Relaxed structures from a DFT study of dicobalt hexacarbonyl tert-butylacetylene adsorbed on bare RuAl(110)

They can include metastable forms and reference structures, such as a clean host or a free molecule. Learned potentials proposed many of the starting structures, and made any amorphous part.

A slab (Al32C12Co2H10O6Ru32), relaxed in r2SCAN+rVV10 with the first 32 atoms held:
94
Lattice="11.9071 0 0 -5.9535 8.4196 0 0 0 30" pbc="T T F"
Al 1.488 0 5
Al 4.465 0 5
Al 7.442 0 5
Al 10.419 0 5
Ru 0 2.105 5
Ru 2.977 2.105 5
Ru 5.954 2.105 5
Ru 8.93 2.105 5
Al -1.488 4.21 5
Al 1.488 4.21 5
Al 4.465 4.21 5
Al 7.442 4.21 5
Ru -2.977 6.315 5
Ru 0 6.315 5
Ru 2.977 6.315 5
Ru 5.954 6.315 5
Ru 0 0 7.105
Ru 2.977 0 7.105
Ru 5.954 0 7.105
Ru 8.93 0 7.105
Al -1.488 2.105 7.105
Al 1.488 2.105 7.105
Al 4.465 2.105 7.105
Al 7.442 2.105 7.105
Ru -2.977 4.21 7.105
Ru 0 4.21 7.105
Ru 2.977 4.21 7.105
Ru 5.954 4.21 7.105
Al -4.465 6.315 7.105
Al -1.488 6.315 7.105
Al 1.488 6.315 7.105
Al 4.465 6.315 7.105
Al 1.492 0.007 9.216
Al 7.414 0.003 9.165
Al 10.413 0.021 9.185
Ru 0.004 2.106 9.2
Ru 2.987 2.107 9.208
Ru 5.945 2.117 9.205
Ru 8.936 2.108 9.199
Al -1.469 4.212 9.219
Al 1.495 4.199 9.228
Al 4.465 4.198 9.177
Al 7.46 4.201 9.198
Ru -2.99 6.305 9.199
Ru 0.003 6.296 9.181
Ru 2.977 6.312 9.187
Ru 5.95 6.304 9.206
Al -1.496 8.4 9.204
Al 4.45 1.979 11.242
Al 1.503 2.099 11.23
Al 7.434 2.083 11.186
Al 4.454 6.292 11.173
Al 7.415 6.277 11.229
Al 1.5 6.363 11.21
Al -1.459 2.18 11.256
Al -1.48 6.298 11.269
Ru 0.02 8.393 11.323
Ru 8.943 0.037 11.356
Ru 0.071 4.224 11.39
Ru 8.9 4.21 11.387
Ru -3.018 8.375 11.379
Ru 11.876 0.033 11.456
Ru 3.042 4.198 11.534
Ru 5.955 4.173 11.571
H 7.409 0.532 12.268
C 7.427 3.87 12.82
C 4.31 7.923 12.765
C 4.639 3.67 12.96
C 1.828 4.714 13.002
C -4.744 7.791 12.979
Co 2.974 6.324 13.236
Co 5.75 6.611 13.266
O -3.728 8.194 13.529
O 0.835 4.301 13.578
O 7.885 3.683 13.895
O 4.494 3.319 14.071
C 4.265 7.63 14.091
C 1.666 6.889 14.227
H 9.521 1.837 14.374
H -0.029 1.239 14.744
C 6.262 5.839 14.749
O 0.741 7.212 14.822
H 8.177 0.851 14.956
C 9.189 1.182 15.181
C 10.173 0.018 15.365
C -0.34 0.633 15.598
O 6.558 5.42 15.77
H -5.535 8.292 15.78
H 9.15 1.775 16.096
H -0.391 1.282 16.474
H 2.823 7.198 16.493
C 3.837 7.586 16.576
H 4.517 6.744 16.702
H 3.886 8.199 17.478

A slab (Al32C12Co2H10O6Ru32), relaxed in r2SCAN+rVV10 with the first 32 atoms held:
94
Lattice="11.9071 0 0 -5.9535 8.4196 0 0 0 30" pbc="T T F"
Al 1.488 0 5
Al 4.465 0 5
Al 7.442 0 5
Al 10.419 0 5
Ru 0 2.105 5
Ru 2.977 2.105 5
Ru 5.954 2.105 5
Ru 8.93 2.105 5
Al -1.488 4.21 5
Al 1.488 4.21 5
Al 4.465 4.21 5
Al 7.442 4.21 5
Ru -2.977 6.315 5
Ru 0 6.315 5
Ru 2.977 6.315 5
Ru 5.954 6.315 5
Ru 0 0 7.105
Ru 2.977 0 7.105
Ru 5.954 0 7.105
Ru 8.93 0 7.105
Al -1.488 2.105 7.105
Al 1.488 2.105 7.105
Al 4.465 2.105 7.105
Al 7.442 2.105 7.105
Ru -2.977 4.21 7.105
Ru 0 4.21 7.105
Ru 2.977 4.21 7.105
Ru 5.954 4.21 7.105
Al -4.465 6.315 7.105
Al -1.488 6.315 7.105
Al 1.488 6.315 7.105
Al 4.465 6.315 7.105
Al 1.481 0.003 9.221
Ru 0.012 2.106 9.171
Ru 2.985 2.104 9.197
Ru 5.979 2.107 9.22
Ru 8.907 2.107 9.201
Al -1.463 4.216 9.204
Al 1.483 4.207 9.214
Al 4.476 4.211 9.215
Al 7.423 4.223 9.175
Ru -2.985 6.305 9.196
Ru 0.008 6.312 9.197
Ru 2.97 6.322 9.195
Ru 5.959 6.32 9.197
Al -1.478 8.417 9.216
Al 1.473 8.409 9.176
Al 4.49 8.416 9.2
Al 10.391 2.106 11.137
Al -1.498 6.347 11.224
Al 4.457 6.277 11.229
Ru 2.97 0.037 11.273
Al 1.459 2.105 11.302
Al 4.524 2.111 11.273
Ru 2.967 4.174 11.27
Ru -2.956 4.257 11.346
Al 1.473 6.251 11.292
Al -4.486 6.381 11.294
Ru 3.011 8.368 11.341
Ru 11.863 0.027 11.377
Al 7.405 2.102 11.383
Ru -0.04 4.186 11.379
Ru 5.948 4.252 11.515
Ru -0.012 8.38 11.504
C -2.057 3.922 13.045
C 9.826 0.283 13.07
C 5.201 0.074 13.214
C 5.288 4.2 13.261
Co 8.049 0.829 13.524
O -0.951 4.089 13.512
O 10.908 0.146 13.588
Co 8.092 3.359 13.557
O 4.65 0.114 14.235
O 4.765 4.197 14.297
C 1.752 7.765 14.385
C 7.844 4.811 14.5
C 7.197 2.081 14.71
O 1.531 6.785 14.935
C 8.496 2.066 15.011
O 7.688 5.773 15.099
H 6.228 2.097 15.193
H -0.632 1.872 15.251
H -1.038 3.502 15.801
C -1.109 2.444 16.046
H 3.858 8.311 16.104
C 9.346 2.019 16.255
C 9.316 0.578 16.791
H 8.692 3.984 16.949
H 8.293 0.237 16.96
H -0.553 2.272 16.97
C 8.693 2.949 17.291
H 7.665 2.649 17.5
H 9.848 0.548 17.744
H 9.263 2.905 18.222

A slab (Al32C12Co2H10O6Ru32), relaxed in r2SCAN+rVV10 with the first 32 atoms held:
94
Lattice="11.9071 0 0 -5.9535 8.4196 0 0 0 30" pbc="T T F"
Al 1.488 0 5
Al 4.465 0 5
Al 7.442 0 5
Al 10.419 0 5
Ru 0 2.105 5
Ru 2.977 2.105 5
Ru 5.954 2.105 5
Ru 8.93 2.105 5
Al -1.488 4.21 5
Al 1.488 4.21 5
Al 4.465 4.21 5
Al 7.442 4.21 5
Ru -2.977 6.315 5
Ru 0 6.315 5
Ru 2.977 6.315 5
Ru 5.954 6.315 5
Ru 0 0 7.105
Ru 2.977 0 7.105
Ru 5.954 0 7.105
Ru 8.93 0 7.105
Al -1.488 2.105 7.105
Al 1.488 2.105 7.105
Al 4.465 2.105 7.105
Al 7.442 2.105 7.105
Ru -2.977 4.21 7.105
Ru 0 4.21 7.105
Ru 2.977 4.21 7.105
Ru 5.954 4.21 7.105
Al -4.465 6.315 7.105
Al -1.488 6.315 7.105
Al 1.488 6.315 7.105
Al 4.465 6.315 7.105
Al 1.513 0.017 9.169
Al 4.463 0.001 9.194
Al 7.44 0.002 9.198
Al 10.421 0.013 9.221
Ru 0.003 2.098 9.2
Ru 2.977 2.122 9.199
Ru 5.952 2.12 9.199
Ru 8.93 2.105 9.201
Al -1.493 4.21 9.217
Al 1.488 4.21 9.223
Al 4.454 4.2 9.193
Al 7.448 4.201 9.2
Ru -2.981 6.307 9.186
Ru -0.001 6.314 9.179
Ru 2.967 6.317 9.171
Ru 5.96 6.307 9.209
Al 4.419 6.304 11.139
Al 7.425 2.053 11.247
Al -4.424 6.417 11.238
Ru 2.961 0.048 11.284
Al 1.465 2.119 11.284
Al 4.494 2.054 11.252
Al -1.478 2.152 11.253
Ru -0.005 4.229 11.285
Al -1.506 6.315 11.266
Al 1.499 6.301 11.265
Ru 0.006 8.384 11.279
Ru 8.955 0.011 11.374
Ru 3.031 4.195 11.389
Ru 8.854 4.207 11.378
Ru 5.925 8.39 11.421
Ru 5.946 4.187 11.494
C 7.347 4.888 12.836
C 4.686 7.794 12.832
C 4.498 4.857 12.853
Co 5.87 6.149 13.249
O 3.586 4.402 13.546
O 8.29 4.409 13.478
O 3.727 8.258 13.459
H 6.671 2.859 14.396
O -2.11 6.866 14.534
O 0.403 1.725 14.684
C -3.223 7.029 14.742
C 0.658 0.616 14.791
H 4.961 3.026 14.838
C 5.208 6.517 15.038
C 5.979 3.01 15.224
C 6.105 5.553 15.193
Co -4.931 7.321 15.158
H 4.221 6.842 15.323
H 8.468 4.16 15.758
H 6.077 2.158 15.9
C 6.305 4.29 16.008
C 7.731 4.186 16.558
H 4.285 4.408 16.821
C -4.738 7.537 16.884
H 7.821 3.266 17.139
C 5.314 4.394 17.183
H 7.961 5.023 17.219
H 5.44 3.533 17.842
H 5.489 5.298 17.77
O -4.613 7.695 18.01

A slab (Al32C12Co2H10O6Ru32), relaxed in r2SCAN+rVV10 with the first 32 atoms held:
94
Lattice="11.9071 0 0 -5.9535 8.4196 0 0 0 30" pbc="T T F"
Al 1.488 0 5
Al 4.465 0 5
Al 7.442 0 5
Al 10.419 0 5
Ru 0 2.105 5
Ru 2.977 2.105 5
Ru 5.954 2.105 5
Ru 8.93 2.105 5
Al -1.488 4.21 5
Al 1.488 4.21 5
Al 4.465 4.21 5
Al 7.442 4.21 5
Ru -2.977 6.315 5
Ru 0 6.315 5
Ru 2.977 6.315 5
Ru 5.954 6.315 5
Ru 0 0 7.105
Ru 2.977 0 7.105
Ru 5.954 0 7.105
Ru 8.93 0 7.105
Al -1.488 2.105 7.105
Al 1.488 2.105 7.105
Al 4.465 2.105 7.105
Al 7.442 2.105 7.105
Ru -2.977 4.21 7.105
Ru 0 4.21 7.105
Ru 2.977 4.21 7.105
Ru 5.954 4.21 7.105
Al -4.465 6.315 7.105
Al -1.488 6.315 7.105
Al 1.488 6.315 7.105
Al 4.465 6.315 7.105
Al 7.44 0 9.221
Al 10.424 0.003 9.219
Ru 0.006 2.1 9.188
Ru 2.974 2.099 9.215
Ru 5.963 2.108 9.173
Ru 8.93 2.102 9.181
Al -1.487 4.21 9.192
Al 1.464 4.224 9.173
Al 4.464 4.223 9.22
Al 7.446 4.212 9.197
Ru -2.977 6.335 9.199
Ru -0.001 6.328 9.193
Ru 2.975 6.309 9.194
Ru 5.957 6.316 9.201
Al -4.478 8.417 9.2
Al -1.47 8.414 9.189
Al 4.531 2.095 11.156
Al -1.52 6.261 11.239
Al 4.449 6.372 11.248
Ru 8.917 0.013 11.287
Al -1.476 2.086 11.264
Al 7.421 2.096 11.269
Al 1.451 2.195 11.26
Ru 0.004 4.246 11.295
Ru 8.93 4.171 11.274
Al 1.508 6.314 11.273
Al 7.465 6.26 11.258
Ru 2.998 4.179 11.404
Ru 5.923 4.236 11.366
Ru -5.883 8.417 11.38
Ru -0.06 8.391 11.399
Ru -2.976 8.406 11.481
C 1.595 0.579 12.81
C 4.225 3.594 12.85
C 4.415 0.617 12.863
Co 3.145 2.01 13.253
O 5.172 4.157 13.417
O 5.251 0.024 13.546
O 0.721 0.122 13.542
O -0.917 2.575 14.398
H 6.424 2.662 14.542
C 0.193 2.762 14.61
O 2.412 5.94 14.711
C 2.202 4.821 14.811
C 2.783 1.368 15.055
Co 1.871 3.088 15.113
C 3.694 2.316 15.212
H 6.23 1.088 15.326
H 2.517 0.37 15.365
C 6.218 2.163 15.487
H 5.105 4.737 15.605
C 4.886 2.62 16.101
H 7.019 2.417 16.185
C 4.968 4.102 16.477
C 1.502 3.202 16.82
H 4.066 4.422 17.004
H 5.818 4.252 17.146
H 4.638 0.733 17.167
C 4.661 1.801 17.387
H 3.73 2.076 17.884
O 1.233 3.285 17.928
H 5.483 1.992 18.081

A slab (Al32C12Co2H10O6Ru32), relaxed in r2SCAN+rVV10 with the first 32 atoms held:
94
Lattice="11.9071 0 0 -5.9535 8.4196 0 0 0 30" pbc="T T F"
Al 1.488 0 5
Al 4.465 0 5
Al 7.442 0 5
Al 10.419 0 5
Ru 0 2.105 5
Ru 2.977 2.105 5
Ru 5.954 2.105 5
Ru 8.93 2.105 5
Al -1.488 4.21 5
Al 1.488 4.21 5
Al 4.465 4.21 5
Al 7.442 4.21 5
Ru -2.977 6.315 5
Ru 0 6.315 5
Ru 2.977 6.315 5
Ru 5.954 6.315 5
Ru 0 0 7.105
Ru 2.977 0 7.105
Ru 5.954 0 7.105
Ru 8.93 0 7.105
Al -1.488 2.105 7.105
Al 1.488 2.105 7.105
Al 4.465 2.105 7.105
Al 7.442 2.105 7.105
Ru -2.977 4.21 7.105
Ru 0 4.21 7.105
Ru 2.977 4.21 7.105
Ru 5.954 4.21 7.105
Al -4.465 6.315 7.105
Al -1.488 6.315 7.105
Al 1.488 6.315 7.105
Al 4.465 6.315 7.105
Ru -0.011 2.096 9.172
Ru 2.986 2.085 9.201
Ru 5.95 2.099 9.201
Ru 8.931 2.104 9.189
Al -1.488 4.217 9.182
Al 1.501 4.197 9.204
Al 4.465 4.192 9.226
Al 7.441 4.199 9.201
Ru -2.983 6.314 9.187
Ru 0.017 6.301 9.198
Ru 2.976 6.296 9.222
Ru 5.954 6.301 9.219
Al -4.461 8.413 9.196
Al -1.482 8.404 9.196
Al 1.481 8.415 9.19
Al 4.442 8.417 9.188
Al 1.45 2.12 11.18
Al 7.461 2.11 11.219
Al -1.47 2.152 11.239
Al 4.474 6.218 11.235
Al 4.465 2.087 11.265
Ru -2.939 4.205 11.275
Ru -0.027 4.244 11.264
Al 7.448 6.237 11.256
Al -1.494 6.324 11.266
Al 1.542 6.304 11.348
Ru 0.011 8.396 11.312
Ru 0.003 0.05 11.41
Ru 8.976 0.013 11.412
Ru -2.999 8.392 11.357
Ru 2.91 4.16 11.492
Ru 6.011 4.17 11.496
H 7.409 0.486 12.265
C 4.436 8.072 12.782
C -4.652 7.905 12.906
C 2.501 3.374 13.133
C 6.148 3.388 13.184
Co 5.898 6.674 13.274
Co 3.314 6.44 13.391
O -3.654 8.361 13.466
C 1.769 6.792 14.144
C 4.533 7.851 14.116
O 2.198 2.914 14.153
O 6.25 2.914 14.236
H 9.48 1.946 14.391
H 0.051 1.616 14.62
C 3.827 5.283 14.594
C 6.702 5.95 14.646
O 0.807 6.99 14.738
H 8.33 0.801 15.092
C 9.299 1.278 15.237
C 10.436 0.249 15.372
C -0.139 1.005 15.504
O 4.102 4.611 15.478
O 7.283 5.55 15.546
H 0.702 0.323 15.632
H 9.248 1.882 16.145
H -0.186 1.664 16.373
H 3.289 7.297 16.569
C 4.258 7.799 16.608
H 5.037 7.041 16.707
H 10.231 0.005 17.502

A slab (Al32C12Co2H10O6Ru32), relaxed in rev-vdW-DF2 with the first 32 atoms held:
94
Lattice="11.9714 0 0 -5.9857 8.465 0 0 0 30.162" pbc="T T F"
Al 1.496 0 5.027
Al 4.489 0 5.027
Al 7.482 0 5.027
Al 10.475 0 5.027
Ru 0 2.116 5.027
Ru 2.993 2.116 5.027
Ru 5.986 2.116 5.027
Ru 8.978 2.116 5.027
Al -1.496 4.233 5.027
Al 1.496 4.233 5.027
Al 4.489 4.233 5.027
Al 7.482 4.233 5.027
Ru -2.993 6.349 5.027
Ru 0 6.349 5.027
Ru 2.993 6.349 5.027
Ru 5.986 6.349 5.027
Ru 0 0 7.143
Ru 2.993 0 7.143
Ru 5.986 0 7.143
Ru 8.978 0 7.143
Al -1.496 2.116 7.143
Al 1.496 2.116 7.143
Al 4.489 2.116 7.143
Al 7.482 2.116 7.143
Ru -2.993 4.233 7.143
Ru 0 4.233 7.143
Ru 2.993 4.233 7.143
Ru 5.986 4.233 7.143
Al -4.489 6.349 7.143
Al -1.496 6.349 7.143
Al 1.496 6.349 7.143
Al 4.489 6.349 7.143
Al 1.517 0.017 9.213
Al 4.488 0.001 9.234
Al 7.483 0.003 9.244
Ru 0.004 2.109 9.25
Ru 2.993 2.135 9.247
Ru 5.984 2.134 9.249
Al 4.479 4.224 9.239
Al 7.487 4.224 9.248
Ru -2.996 6.34 9.233
Ru -0.001 6.347 9.228
Ru 2.981 6.352 9.217
Al 10.477 0.014 9.266
Ru 8.977 2.117 9.251
Al -1.505 4.232 9.26
Al 1.5 4.232 9.265
Ru 5.994 6.34 9.256
Al 4.442 6.338 11.198
Ru 2.979 0.05 11.32
Al 4.52 2.063 11.334
Al 7.463 2.059 11.33
Al -1.487 2.166 11.335
Ru -0.004 4.253 11.324
Al 1.508 6.336 11.35
Al -4.445 6.46 11.311
Ru 0.002 8.424 11.319
Ru 9.003 0.012 11.417
Al 1.471 2.128 11.371
Ru 3.047 4.216 11.432
Ru 8.899 4.228 11.421
Al -1.518 6.348 11.351
Ru 5.976 4.204 11.545
Ru 5.954 8.44 11.468
C 4.521 4.872 12.91
C 7.383 4.899 12.887
C 4.715 7.84 12.891
Co 5.9 6.173 13.316
O 8.326 4.41 13.538
O 3.747 8.301 13.521
O 3.605 4.409 13.609
H 6.628 2.867 14.46
O -2.107 6.864 14.665
O 0.453 1.731 14.784
C 0.689 0.608 14.882
C -3.231 7.035 14.852
H 4.922 3.038 14.968
C 5.233 6.542 15.113
Co -4.955 7.341 15.247
C 5.962 3.021 15.319
C 6.127 5.569 15.274
H 4.241 6.877 15.404
H 8.486 4.122 15.81
H 6.083 2.16 15.995
C 6.319 4.304 16.096
C 7.757 4.176 16.628
H 4.302 4.459 16.941
C -4.775 7.562 16.985
H 7.839 3.255 17.224
C 5.344 4.426 17.29
H 8.02 5.022 17.278
H 5.545 5.331 17.882
H 5.464 3.554 17.951
O -4.659 7.728 18.119

A slab (Al32C12Co2H10O6Ru32), relaxed in vdW-DF2 with the first 32 atoms held:
94
Lattice="12.2309 0 0 -6.1155 8.6486 0 0 0 30.816" pbc="T T F"
Al 1.528 0 5.136
Al 4.586 0 5.136
Al 7.644 0 5.136
Al 10.702 0 5.136
Ru 0 2.162 5.136
Ru 3.058 2.162 5.136
Ru 6.116 2.162 5.136
Ru 9.173 2.162 5.136
Al -1.529 4.324 5.136
Al 1.529 4.324 5.136
Al 4.586 4.324 5.136
Al 7.644 4.324 5.136
Ru -3.058 6.487 5.136
Ru 0 6.487 5.136
Ru 3.058 6.487 5.136
Ru 6.116 6.487 5.136
Ru 0 0 7.298
Ru 3.058 0 7.298
Ru 6.116 0 7.298
Ru 9.173 0 7.298
Al -1.528 2.162 7.298
Al 1.529 2.162 7.298
Al 4.586 2.162 7.298
Al 7.644 2.162 7.298
Ru -3.058 4.324 7.298
Ru 0 4.324 7.298
Ru 3.058 4.324 7.298
Ru 6.116 4.324 7.298
Al -4.586 6.487 7.298
Al -1.528 6.487 7.298
Al 1.529 6.487 7.298
Al 4.586 6.487 7.298
Al 1.529 0.013 9.424
Al 7.632 0.001 9.405
Ru 0.007 2.166 9.433
Ru 3.054 2.18 9.429
Ru 6.112 2.184 9.43
Ru 9.172 2.17 9.423
Al -1.532 4.343 9.436
Al 7.645 4.321 9.45
Ru -3.07 6.476 9.442
Ru 0.005 6.485 9.419
Ru 3.075 6.486 9.436
Al -1.537 8.646 9.441
Al 10.716 0.013 9.484
Al 1.544 4.333 9.46
Al 4.591 4.314 9.47
Ru 6.124 6.476 9.486
Al 7.618 2.111 11.533
Al -1.521 2.279 11.497
Al 4.595 6.53 11.535
Ru 9.173 0.018 11.646
Ru 2.998 0.055 11.569
Al 4.62 2.082 11.57
Al 1.511 2.219 11.588
Ru 3.105 4.306 11.644
Ru 9.134 4.326 11.624
Ru -0.003 4.386 11.558
Al -1.558 6.53 11.588
Al 1.569 6.466 11.607
Al -4.577 6.59 11.622
Ru 0.043 8.603 11.558
Ru 12.168 0.045 11.809
Ru 6.116 4.242 11.834
C 10.612 0.413 13.124
C 7.697 4.847 13.325
C 4.81 4.887 13.376
Co 6.282 6.024 13.785
O 8.619 4.264 13.889
O 3.768 4.496 13.896
O 10.387 0.668 14.271
O 1.086 1.811 14.947
O -1.965 6.766 15.038
C 1.139 0.664 15.052
C -3.069 7.055 15.205
H 6.457 3.043 15.279
C 5.533 6.78 15.445
Co -4.807 7.536 15.561
H 4.573 7.224 15.659
C 6.358 5.817 15.834
H 4.851 3.469 15.902
C 5.901 3.342 16.169
H 8.578 4.151 16.324
C 6.49 4.642 16.796
H 5.976 2.535 16.902
C 7.964 4.375 17.197
C -4.623 7.924 17.325
H 8.398 5.233 17.715
H 4.605 5.144 17.811
H 8.007 3.518 17.873
C 5.656 4.995 18.067
O -4.485 8.178 18.441
H 6.027 5.9 18.55
H 5.725 4.175 18.785

A slab (Al32C12Co2H10O6Ru32), relaxed in rev-vdW-DF2 with the first 32 atoms held:
94
Lattice="11.9714 0 0 -5.9857 8.465 0 0 0 30.162" pbc="T T F"
Al 1.496 0 5.027
Al 4.489 0 5.027
Al 7.482 0 5.027
Al 10.475 0 5.027
Ru 0 2.116 5.027
Ru 2.993 2.116 5.027
Ru 5.986 2.116 5.027
Ru 8.978 2.116 5.027
Al -1.496 4.233 5.027
Al 1.496 4.233 5.027
Al 4.489 4.233 5.027
Al 7.482 4.233 5.027
Ru -2.993 6.349 5.027
Ru 0 6.349 5.027
Ru 2.993 6.349 5.027
Ru 5.986 6.349 5.027
Ru 0 0 7.143
Ru 2.993 0 7.143
Ru 5.986 0 7.143
Ru 8.978 0 7.143
Al -1.496 2.116 7.143
Al 1.496 2.116 7.143
Al 4.489 2.116 7.143
Al 7.482 2.116 7.143
Ru -2.993 4.233 7.143
Ru 0 4.233 7.143
Ru 2.993 4.233 7.143
Ru 5.986 4.233 7.143
Al -4.489 6.349 7.143
Al -1.496 6.349 7.143
Al 1.496 6.349 7.143
Al 4.489 6.349 7.143
Ru -0.014 2.104 9.22
Ru 3.003 2.097 9.248
Ru 5.983 2.109 9.248
Ru 8.98 2.112 9.236
Al -1.498 4.238 9.218
Al 1.512 4.217 9.246
Al 7.48 4.221 9.245
Ru -2.998 6.35 9.236
Ru 0.016 6.333 9.246
Al -1.493 8.449 9.245
Al -4.489 8.458 9.241
Al 1.495 8.456 9.235
Al 4.466 8.456 9.238
Al 4.49 4.212 9.275
Ru 2.992 6.325 9.273
Ru 5.988 6.331 9.271
Al 1.454 2.14 11.249
Al 4.491 2.093 11.34
Al 7.512 2.13 11.289
Al -1.48 2.166 11.321
Ru -2.945 4.233 11.314
Ru -0.033 4.277 11.301
Al 4.5 6.245 11.3
Al 7.493 6.264 11.334
Ru 0.028 8.442 11.349
Al 1.55 6.338 11.431
Al -1.5 6.375 11.358
Ru -3.027 8.446 11.399
Ru 9.027 0.012 11.468
Ru 0 0.061 11.466
Ru 2.924 4.186 11.543
Ru 6.043 4.191 11.546
H 7.456 0.493 12.339
C 4.465 8.134 12.848
C -4.673 7.971 12.957
C 2.522 3.408 13.203
C 6.168 3.408 13.247
Co 5.931 6.729 13.344
Co 3.339 6.491 13.469
O -3.672 8.423 13.532
O 2.219 2.952 14.234
C 1.779 6.812 14.234
C 4.552 7.924 14.189
O 6.261 2.934 14.308
H 9.462 1.953 14.463
H -0.004 1.696 14.661
C 3.865 5.333 14.681
C 6.762 6 14.713
O 0.814 6.981 14.849
H 8.349 0.78 15.211
C 9.318 1.284 15.325
C 10.487 0.281 15.447
C -0.167 1.076 15.554
O 4.134 4.664 15.58
O 7.367 5.601 15.609
H 0.701 0.414 15.674
H 9.275 1.902 16.235
H -0.218 1.742 16.428
H 3.361 7.342 16.681
C 4.32 7.879 16.698
H 5.13 7.143 16.799
H 10.317 0.055 17.592

A slab (Al32C12Co2H10O6Ru32), relaxed in vdW-DF2 with the first 32 atoms held:
94
Lattice="12.2309 0 0 -6.1155 8.6486 0 0 0 30.816" pbc="T T F"
Al 1.528 0 5.136
Al 4.586 0 5.136
Al 7.644 0 5.136
Al 10.702 0 5.136
Ru 0 2.162 5.136
Ru 3.058 2.162 5.136
Ru 6.116 2.162 5.136
Ru 9.173 2.162 5.136
Al -1.529 4.324 5.136
Al 1.529 4.324 5.136
Al 4.586 4.324 5.136
Al 7.644 4.324 5.136
Ru -3.058 6.487 5.136
Ru 0 6.487 5.136
Ru 3.058 6.487 5.136
Ru 6.116 6.487 5.136
Ru 0 0 7.298
Ru 3.058 0 7.298
Ru 6.116 0 7.298
Ru 9.173 0 7.298
Al -1.528 2.162 7.298
Al 1.529 2.162 7.298
Al 4.586 2.162 7.298
Al 7.644 2.162 7.298
Ru -3.058 4.324 7.298
Ru 0 4.324 7.298
Ru 3.058 4.324 7.298
Ru 6.116 4.324 7.298
Al -4.586 6.487 7.298
Al -1.528 6.487 7.298
Al 1.529 6.487 7.298
Al 4.586 6.487 7.298
Ru -0.014 2.147 9.408
Ru 3.069 2.15 9.438
Ru 6.118 2.164 9.445
Ru 9.172 2.153 9.428
Al -1.534 4.333 9.414
Al 1.548 4.312 9.442
Al 7.643 4.321 9.442
Ru -3.068 6.494 9.43
Ru 0.016 6.473 9.437
Al -4.594 8.64 9.447
Al -1.519 8.635 9.44
Al 1.529 8.637 9.426
Al 4.564 8.64 9.449
Al 4.586 4.304 9.484
Ru 3.068 6.457 9.49
Ru 6.105 6.465 9.494
Al -1.509 2.239 11.533
Al 1.478 2.19 11.462
Al 7.688 2.194 11.512
Ru -0.03 4.381 11.537
Al 4.595 2.127 11.553
Ru -3.012 4.341 11.557
Al 4.589 6.353 11.605
Al 7.636 6.399 11.577
Al -1.528 6.519 11.595
Ru -3.067 8.629 11.608
Ru 0.046 8.618 11.587
Ru 9.239 0.025 11.729
Al 1.601 6.47 11.662
Ru 0.011 0.086 11.759
Ru 2.981 4.256 11.836
Ru 6.175 4.269 11.839
H 7.616 0.615 12.556
C 4.533 8.372 13.187
C -4.797 8.185 13.334
C 2.625 3.458 13.541
C 6.278 3.511 13.595
Co 6.047 6.943 13.723
Co 3.363 6.687 13.849
O -3.767 8.6 13.856
C 4.618 8.21 14.52
O 2.356 2.98 14.57
C 1.75 7.067 14.58
O 6.35 3.053 14.664
H 9.572 2.054 14.795
H -0.11 1.878 14.957
C 3.849 5.51 15.127
C 6.844 6.165 15.138
O 0.771 7.273 15.159
H 8.521 0.873 15.59
C 9.472 1.402 15.665
C 10.682 0.421 15.773
C -0.24 1.265 15.852
H 0.642 0.634 15.965
O 4.103 4.853 16.039
O 7.41 5.736 16.048
H 9.439 2.03 16.559
H -0.298 1.932 16.715
H 3.494 7.657 17.069
C 4.432 8.216 17.058
H 5.257 7.508 17.155
H 10.559 0.222 17.932
